Relaxed structures: Fm-3m Au(111) on Pnma LaFeO3(110)

8 cells of Au(111) on 1 of LaFeO3(110), with [10-1] along [001]; the film is strained by −4.8% and −4.8% in the plane and +6.4% along its normal. The learned potential PET-MAD placed the film on the substrate, for up to three pairs of terminations. DFT then relaxed up to 6 Å on each side of the interface, with the rest of the substrate held and the rest of the film rigid, and the same atoms of each slab alone.

The interface (Au40Fe16La16O48), relaxed in r2SCAN+rVV10:
120
Lattice="5.5332 0 0 0 9.5853 0 0 0 44.8" pbc="T T F"
O 0.411 5.012 7.115
La 2.684 4.854 7.219
O 3.779 2.692 7.264
O 3.648 6.922 7.318
Fe 5.276 6.367 8.17
Fe 2.76 1.721 8.379
O 1.377 0.604 8.78
La 5.369 3.13 9.244
La 2.789 8.087 9.195
O 2.19 3.289 9.304
O 4.27 5.21 9.346
O 1.572 6.026 9.318
O 5.236 7.93 9.323
O 4.043 0.959 9.543
Fe 0.058 0.035 10.294
Fe 2.694 4.833 10.432
O 1.525 8.719 11.224
O 0.394 1.682 11.376
La 0.035 6.523 11.38
O 3.94 3.666 11.493
O 1.192 4.404 11.595
O 3.139 6.413 11.555
La 2.799 1.53 11.671
O 4.295 8.959 11.76
Fe 0 3.223 12.608
Fe 2.767 8.016 12.608
O 1.206 7.066 13.409
La 2.731 4.914 13.603
O 2.353 0.07 13.675
O 4.328 2.062 13.707
O 1.561 2.781 13.769
O 5.12 4.773 13.802
La 5.498 9.514 13.873
O 3.972 7.362 14.067
Fe 2.767 1.62 14.869
Fe 0 6.412 14.869
O 1.561 5.463 15.671
La 0.035 3.31 15.864
O 0.413 8.052 15.936
O 3.972 0.459 15.968
O 1.206 1.177 16.031
O 3.18 3.17 16.063
La 2.802 7.911 16.135
O 4.328 5.759 16.328
Fe 0 0.017 17.13
Fe 2.767 4.809 17.13
O 1.206 3.86 17.932
La 2.731 1.707 18.125
O 2.353 6.449 18.197
O 4.328 8.441 18.23
O 5.12 1.567 18.324
O 1.561 9.16 18.292
La 5.498 6.308 18.396
O 3.972 4.156 18.589
Fe 0.004 3.196 19.389
Fe 2.754 8 19.428
O 1.567 2.249 20.218
La 0.025 0.118 20.348
O 0.381 4.826 20.446
O 3.935 6.795 20.462
O 1.14 7.573 20.515
La 2.788 4.674 20.624
O 3.171 9.529 20.658
O 4.343 2.504 20.832
Fe 5.464 6.385 21.584
Fe 2.837 1.605 21.758
O 1.213 0.688 22.494
O 2.421 3.313 22.647
O 1.536 6.002 22.65
O 4.362 5.154 22.779
O 4.998 7.962 22.758
La 2.621 8.118 22.803
La 0.036 3.101 22.89
O 4.072 1.021 23.23
Fe 5.495 9.547 23.725
Fe 2.583 4.904 23.842
O 0.989 4.332 24.727
La 5.477 6.422 24.782
O 3.135 6.457 24.768
O 1.087 8.561 24.753
Au 2.733 1.833 27.225
Au 5.487 1.831 27.18
Au 1.34 4.214 27.337
Au 1.352 9.034 27.281
Au 4.119 9.034 27.327
Au 4.111 4.212 27.384
Au 2.738 6.63 27.378
Au 5.501 6.638 27.77
Au 2.728 0.268 29.899
Au 5.504 0.262 29.923
Au 1.351 2.641 29.889
Au 2.729 5.039 29.935
Au 4.112 2.634 29.964
Au 1.371 7.463 30.042
Au 5.5 5.008 30.065
Au 4.103 7.462 30.06
Au 1.356 0.971 32.483
Au 4.123 0.971 32.483
Au 2.739 3.368 32.483
Au 5.506 3.368 32.483
Au 1.356 5.764 32.483
Au 4.123 5.764 32.483
Au 2.739 8.16 32.483
Au 5.506 8.16 32.483
Au 2.741 1.767 35.026
Au 5.508 1.767 35.026
Au 1.358 4.163 35.026
Au 4.124 4.163 35.026
Au 2.741 6.559 35.026
Au 5.508 6.559 35.026
Au 1.358 8.956 35.026
Au 4.124 8.956 35.026
Au 2.742 0.173 37.633
Au 5.509 0.173 37.633
Au 1.359 2.569 37.633
Au 4.126 2.569 37.633
Au 2.742 4.965 37.633
Au 5.509 4.965 37.633
Au 1.359 7.362 37.633
Au 4.126 7.362 37.633

The strained slab of Fm-3m Au(111) alone (Au40), relaxed in r2SCAN+rVV10:
40
Lattice="5.5332 0 0 0 9.5853 0 0 0 24" pbc="T T F"
Au 2.765 1.863 6.88
Au 5.531 1.863 6.879
Au 1.381 4.259 6.88
Au 4.148 4.259 6.878
Au 2.765 6.655 6.88
Au 5.531 6.655 6.877
Au 1.381 9.052 6.88
Au 4.148 9.052 6.881
Au 2.753 0.29 9.491
Au 5.52 0.29 9.491
Au 1.37 2.686 9.491
Au 4.137 2.686 9.492
Au 2.753 5.082 9.49
Au 5.52 5.082 9.491
Au 1.37 7.479 9.492
Au 4.137 7.479 9.491
Au 1.364 1.071 12.009
Au 4.131 1.071 12.009
Au 2.747 3.468 12.009
Au 5.514 3.468 12.009
Au 1.364 5.864 12.009
Au 4.131 5.864 12.009
Au 2.747 8.26 12.009
Au 5.514 8.26 12.009
Au 2.749 1.867 14.552
Au 5.515 1.867 14.552
Au 1.365 4.263 14.552
Au 4.132 4.263 14.552
Au 2.749 6.659 14.552
Au 5.515 6.659 14.552
Au 1.365 9.056 14.552
Au 4.132 9.056 14.552
Au 2.75 0.273 17.159
Au 5.517 0.273 17.159
Au 1.367 2.669 17.159
Au 4.134 2.669 17.159
Au 2.75 5.065 17.159
Au 5.517 5.065 17.159
Au 1.367 7.462 17.159
Au 4.134 7.462 17.159

The interface (Au40Fe16La16O48), relaxed in r2SCAN+rVV10:
120
Lattice="5.5332 0 0 0 9.5853 0 0 0 44.8" pbc="T T F"
O 0.111 7.269 6.819
La 5.381 9.5 7.183
O 3.012 9.464 7.386
O 4.546 2.182 7.517
Fe 2.95 1.549 8.346
Fe 5.515 6.405 8.348
O 1.145 0.706 9.041
O 2.365 3.113 9.319
O 4.364 5.298 9.262
O 1.512 5.967 9.342
La 2.701 8.11 9.327
La 5.481 3.055 9.425
O 5.136 8.032 9.384
O 3.94 0.872 9.834
Fe 2.755 4.779 10.288
Fe 5.526 0.03 10.549
O 1.535 8.691 11.305
O 4.013 3.743 11.521
La 0 6.427 11.508
O 0.368 1.65 11.585
O 1.257 4.329 11.602
O 3.12 6.393 11.565
La 2.771 1.609 11.751
O 4.332 8.885 11.926
Fe 0 3.223 12.691
Fe 2.767 8.016 12.691
O 1.206 7.066 13.493
La 2.731 4.914 13.686
O 2.353 0.07 13.758
O 4.328 2.062 13.79
O 1.561 2.781 13.853
O 5.12 4.773 13.885
La 5.498 9.514 13.957
O 3.972 7.362 14.15
Fe 2.767 1.62 14.952
Fe 0 6.412 14.952
O 1.561 5.463 15.754
La 0.035 3.31 15.948
O 0.413 8.052 16.019
O 3.972 0.459 16.052
O 1.206 1.177 16.114
O 3.18 3.17 16.146
La 2.802 7.911 16.218
O 4.328 5.759 16.412
Fe 0 0.017 17.213
Fe 2.767 4.809 17.213
O 1.206 3.86 18.015
La 2.731 1.707 18.209
O 2.353 6.449 18.281
O 4.328 8.441 18.313
O 5.12 1.567 18.407
O 1.561 9.16 18.375
La 5.498 6.308 18.479
O 3.972 4.156 18.673
Fe 0 3.215 19.493
Fe 2.773 7.998 19.477
O 1.583 2.307 20.241
La 0.012 0.045 20.444
O 4.031 6.884 20.544
O 0.399 4.861 20.568
O 3.161 9.581 20.614
La 2.771 4.779 20.665
O 1.263 7.506 20.68
O 4.32 2.571 20.955
Fe 2.754 1.615 21.657
Fe 0.012 6.43 21.884
O 1.184 0.722 22.405
O 4.205 5.278 22.729
La 2.743 8.106 22.732
O 2.28 3.218 22.844
O 5.124 8.081 22.847
La 5.391 3.137 23.027
O 1.545 5.905 23.018
O 3.926 0.898 23.177
Fe 0.172 0.015 23.883
Fe 2.781 4.797 23.854
O 1.776 8.945 24.663
O 0.322 1.715 24.848
La 2.663 1.578 25.03
O 3.643 3.79 25.084
Au 4.084 4.022 27.515
Au 5.465 6.421 27.548
Au 5.474 1.616 27.64
Au 2.697 6.418 27.575
Au 1.32 8.802 27.57
Au 4.087 8.81 27.576
Au 1.312 4.031 27.703
Au 2.712 1.612 28.044
Au 5.446 3.226 30.211
Au 4.078 5.619 30.179
Au 2.695 8.007 30.229
Au 5.462 8 30.213
Au 1.294 0.809 30.337
Au 4.093 0.808 30.35
Au 2.691 3.254 30.342
Au 1.305 5.63 30.257
Au 2.696 0.127 32.776
Au 5.462 0.127 32.776
Au 1.312 2.523 32.776
Au 4.079 2.523 32.776
Au 2.696 4.919 32.776
Au 5.462 4.919 32.776
Au 1.312 7.316 32.776
Au 4.079 7.316 32.776
Au 2.697 1.728 35.319
Au 5.464 1.728 35.319
Au 1.314 4.124 35.319
Au 4.081 4.124 35.319
Au 2.697 6.521 35.319
Au 5.464 6.521 35.319
Au 1.314 8.917 35.319
Au 4.081 8.917 35.319
Au 1.315 0.925 37.926
Au 4.082 0.925 37.926
Au 2.699 3.322 37.926
Au 5.465 3.322 37.926
Au 1.315 5.718 37.926
Au 4.082 5.718 37.926
Au 2.699 8.114 37.926
Au 5.465 8.114 37.926

The interface (Au40Fe16La16O48), relaxed in r2SCAN+rVV10:
120
Lattice="5.5332 0 0 0 9.5853 0 0 0 44.8" pbc="T T F"
O 5.285 5.746 6.951
La 3.23 5.103 7.223
O 3.803 2.833 7.585
O 2.238 7.223 7.617
Fe 0.538 6.742 8.224
Fe 2.805 1.77 8.653
O 1.461 0.587 9.035
O 4.012 5.287 9.404
O 5.323 7.962 9.446
La 5.392 3.29 9.636
O 1.213 5.622 9.597
La 2.942 8.13 9.585
O 4.103 0.93 9.749
O 2.202 3.078 9.829
Fe 0.156 0.099 10.455
Fe 2.648 4.796 10.615
O 1.522 8.723 11.45
O 0.378 1.684 11.638
La 0.009 6.507 11.598
O 4.024 3.74 11.718
O 3.087 6.439 11.707
La 2.825 1.569 11.897
O 1.229 4.407 11.916
O 4.292 8.917 11.967
Fe 0 3.223 12.853
Fe 2.767 8.016 12.853
O 1.206 7.066 13.655
La 2.731 4.914 13.848
O 2.353 0.07 13.92
O 4.328 2.062 13.953
O 1.561 2.781 14.015
O 5.12 4.773 14.047
La 5.498 9.514 14.119
O 3.972 7.362 14.312
Fe 2.767 1.62 15.114
Fe 0 6.412 15.114
O 1.561 5.463 15.916
La 0.035 3.31 16.11
O 3.972 0.459 16.214
O 0.413 8.052 16.182
O 1.206 1.177 16.276
O 3.18 3.17 16.308
La 2.802 7.911 16.38
O 4.328 5.759 16.574
Fe 0 0.017 17.376
Fe 2.767 4.809 17.376
O 1.206 3.86 18.178
La 2.731 1.707 18.371
O 2.353 6.449 18.443
O 4.328 8.441 18.475
O 1.561 9.16 18.537
O 5.12 1.567 18.57
La 5.498 6.308 18.642
O 3.972 4.156 18.835
Fe 0.003 3.192 19.633
Fe 2.785 8.02 19.674
O 1.551 2.259 20.485
La 0.029 0.104 20.614
O 4.033 6.845 20.605
O 0.401 4.831 20.676
La 2.77 4.694 20.831
O 1.265 7.53 20.884
O 3.185 9.56 20.876
O 4.309 2.544 21.097
Fe 5.489 6.394 21.823
Fe 2.822 1.596 22.045
O 1.207 0.668 22.726
O 4.171 5.283 22.702
O 2.378 3.288 23.033
O 5.005 7.96 23.009
La 0.002 3.171 23.071
La 2.609 8.032 23.067
O 1.319 5.765 23.169
O 4.06 0.988 23.443
Fe 5.493 9.559 23.968
Fe 2.991 4.793 24.124
O 3.15 6.537 24.927
O 4.584 4.119 24.976
La 5.492 6.424 25.031
O 1.097 8.579 24.999
Au 0.289 1.729 27.343
Au 3.046 1.726 27.374
Au 1.666 8.924 27.435
Au 1.671 4.117 27.454
Au 4.439 4.107 27.503
Au 3.053 6.528 27.602
Au 4.431 8.938 27.552
Au 0.302 6.52 27.974
Au 0.31 0.16 30.094
Au 3.065 0.167 30.079
Au 1.695 2.533 30.095
Au 4.456 2.532 30.053
Au 3.081 4.926 30.093
Au 0.31 4.893 30.245
Au 1.711 7.359 30.23
Au 4.443 7.355 30.24
Au 1.697 0.865 32.654
Au 4.464 0.865 32.654
Au 0.314 3.261 32.654
Au 3.081 3.261 32.654
Au 1.697 5.657 32.654
Au 4.464 5.657 32.654
Au 0.314 8.054 32.654
Au 3.081 8.054 32.654
Au 0.316 1.66 35.197
Au 3.082 1.66 35.197
Au 1.699 4.056 35.197
Au 4.465 4.056 35.197
Au 0.316 6.453 35.197
Au 3.082 6.453 35.197
Au 1.699 8.849 35.197
Au 4.465 8.849 35.197
Au 0.317 0.066 37.803
Au 3.084 0.066 37.803
Au 1.7 2.462 37.803
Au 4.467 2.462 37.803
Au 0.317 4.859 37.803
Au 3.084 4.859 37.803
Au 1.7 7.255 37.803
Au 4.467 7.255 37.803
